Relaxed structures: Pmmn Cu3Sn(001) on P-3m1 SrZn2P2(10-11)

3 cells of Cu3Sn(001) on 2 of SrZn2P2(10-11), with [100] along [1-210]; the film is strained by −3.4% and −5.0% in the plane and +5.6% along its normal. The learned potential PET-MAD placed the film on the substrate, for up to three pairs of terminations. DFT then relaxed up to 6 Å on each side of the interface, with the rest of the substrate held and the rest of the film rigid, and the same atoms of each slab alone.

The strained slab of Pmmn Cu3Sn(001) alone (54 Cu and 18 Sn atoms), relaxed in r2SCAN+rVV10:
72
Lattice="4.0681 0 0 0 15.8147 0 0 0 26.88" pbc="T T F"
Sn 1.711 0.02 6.501
Sn 1.711 5.291 6.501
Sn 1.711 10.563 6.501
Cu 1.711 2.656 6.988
Cu 1.711 7.927 6.988
Cu 1.711 13.199 6.988
Cu 3.745 1.357 7.642
Cu 3.745 3.955 7.642
Cu 3.745 6.628 7.642
Cu 3.745 9.226 7.642
Cu 3.745 11.9 7.642
Cu 3.745 14.498 7.642
Cu 1.711 1.303 9.104
Cu 1.711 4.009 9.104
Cu 1.711 6.574 9.104
Cu 1.711 9.281 9.104
Cu 1.711 11.846 9.104
Cu 1.711 14.552 9.104
Cu 3.745 0.02 9.78
Cu 3.745 5.292 9.78
Cu 3.745 10.563 9.78
Sn 3.745 2.656 10.206
Sn 3.745 7.928 10.206
Sn 3.745 13.199 10.206
Sn 1.711 0.02 11.61
Sn 1.711 5.291 11.61
Sn 1.711 10.563 11.61
Cu 1.711 2.656 12.035
Cu 1.711 7.928 12.035
Cu 1.711 13.199 12.035
Cu 3.745 1.359 12.681
Cu 3.746 3.952 12.684
Cu 3.745 6.631 12.681
Cu 3.746 9.224 12.684
Cu 3.745 11.902 12.681
Cu 3.746 14.495 12.684
Cu 1.711 1.317 14.186
Cu 1.711 3.995 14.186
Cu 1.711 6.588 14.186
Cu 1.711 9.267 14.186
Cu 1.711 11.86 14.186
Cu 1.711 14.538 14.186
Cu 3.745 0.02 14.888
Cu 3.745 5.292 14.888
Cu 3.745 10.563 14.888
Sn 3.745 2.656 15.21
Sn 3.745 7.928 15.21
Sn 3.745 13.199 15.21
Sn 1.711 0.019 16.643
Sn 1.711 5.29 16.643
Sn 1.711 10.562 16.643
Cu 1.711 2.654 17.019
Cu 1.711 7.926 17.019
Cu 1.711 13.197 17.019
Cu 3.746 1.369 17.68
Cu 3.747 3.937 17.684
Cu 3.746 6.64 17.68
Cu 3.747 9.209 17.684
Cu 3.746 11.912 17.68
Cu 3.747 14.48 17.684
Cu 1.712 1.304 19.172
Cu 1.712 4.002 19.176
Cu 1.712 6.575 19.172
Cu 1.712 9.274 19.176
Cu 1.712 11.847 19.172
Cu 1.712 14.545 19.176
Cu 3.746 0.017 19.825
Cu 3.746 5.288 19.825
Cu 3.746 10.56 19.825
Sn 3.744 2.653 20.252
Sn 3.744 7.924 20.252
Sn 3.744 13.196 20.252
